Relaxed crystal structures

TlOF (Pca21), relaxed in r2SCAN:
{"group": "Pca2_1", "cell": {"a": 5.663, "b": 5.201, "c": 5.682}, "sites": [["Tl", "4a", 0.0259, 0.3089, 0.25], ["F", "4a", 0.3832, 0.0764, 0.2051], ["O", "4a", 0.2484, 0.5357, -0.0051]]}

TlInO2F2 (Fdd2), relaxed in r2SCAN:
{"group": "Fdd2", "cell": {"a": 10.41, "b": 7.046, "c": 8.73}, "sites": [["Tl", "8a", 0, 0, 0.2], ["In", "8a", 0, 0, 0.7967], ["O", "16b", 0.1361, 0.0001, -0.0108], ["F", "16b", 0.1152, -0.1143, 0.4057]]}

PbHgO2F2 (Fdd2), relaxed in r2SCAN:
{"group": "Fdd2", "cell": {"a": 9.879, "b": 7.27, "c": 9.581}, "sites": [["Hg", "8a", 0, 0, 0.203], ["Pb", "8a", 0, 0, 0.7918], ["O", "16b", 0.1456, -0.0063, -0.0367], ["F", "16b", 0.0884, -0.1594, 0.4157]]}

TlAgOF2 (Pnma), relaxed in PBE:
{"group": "Pnma", "cell": {"a": 6.31, "b": 7.791, "c": 6.382}, "sites": [["Ag", "4c", 0.0509, 0.25, 1.0304], ["Tl", "4b", 0, 0, 0.5], ["O", "4c", 0.4278, 0.25, 0.1155], ["F", "8d", 0.3233, 0.0623, 0.6773]]}

TlAgOF2 (Pnma), relaxed in r2SCAN:
{"group": "Pnma", "cell": {"a": 6.231, "b": 7.617, "c": 6.26}, "sites": [["Ag", "4c", 0.0539, 0.25, 0.0214], ["Tl", "4b", 0, 0, 0.5], ["O", "4c", 0.4324, 0.25, 0.1172], ["F", "8d", 0.3191, 0.0629, 0.681]]}

Tl3AgO2F4 (Pmc21), relaxed in r2SCAN:
{"group": "Pmc2_1", "cell": {"a": 7.691, "b": 6.673, "c": 6.155}, "sites": [["Ag", "2a", 0, 0.8168, 0.06], ["Tl", "2b", 0.5, 0.749, 1.0292], ["Tl", "4c", 0.2468, 0.2628, 0.04], ["O", "2a", 0, 0.8385, 0.4627], ["O", "2b", 0.5, 0.6452, 0.5967], ["F", "4c", 0.1901, 0.4234, 0.3746], ["F", "4c", 0.2919, 0, 0.7859]]}

AgAuOF2 (Pnma), relaxed in PBE:
{"group": "Pnma", "cell": {"a": 6.983, "b": 7.178, "c": 6.618}, "sites": [["Ag", "4c", 0.079, 0.25, 0.0456], ["Au", "4b", 0, 0, 0.5], ["O", "4c", 0.4161, 0.25, 0.1098], ["F", "8d", 0.4197, 0.0578, 0.7198]]}

TlOF (Fddd), relaxed in PBE:
{"group": "Fddd", "origin": 1, "cell": {"a": 8.797, "b": 11.104, "c": 7.06}, "sites": [["Tl", "16e", 0.22, 0, 0], ["O", "16f", 0, 0.1344, 0], ["F", "16f", 0, 0.3858, 0]]}

Tl2SrO2F4 (Ccce), relaxed in PBE:
{"group": "Ccce", "origin": 2, "cell": {"a": 5.756, "b": 16.771, "c": 5.763}, "sites": [["Tl", "8f", 0, 0.5641, 0.25], ["Sr", "4a", 0, 0.25, 0.25], ["O", "8h", 0.25, 0, 0.0088], ["F", "16i", 0.178, 0.1681, 0.9272]]}

Tl2HgO2F4 (Ccce), relaxed in PBE:
{"group": "Ccce", "origin": 2, "cell": {"a": 5.673, "b": 16.531, "c": 5.688}, "sites": [["Tl", "8f", 0, 0.5669, 0.25], ["Hg", "4a", 0, 0.25, 0.25], ["O", "8h", 0.25, 0, 0.0069], ["F", "16i", 0.1877, 0.1707, 0.9329]]}

Tl2SrO2F4 (Ccce), relaxed in r2SCAN:
{"group": "Ccce", "origin": 2, "cell": {"a": 5.671, "b": 16.538, "c": 5.676}, "sites": [["Tl", "8f", 0, 0.5639, 0.25], ["Sr", "4a", 0, 0.25, 0.25], ["O", "8h", 0.25, 0, 0.0076], ["F", "16i", 0.1786, 0.1675, 0.928]]}
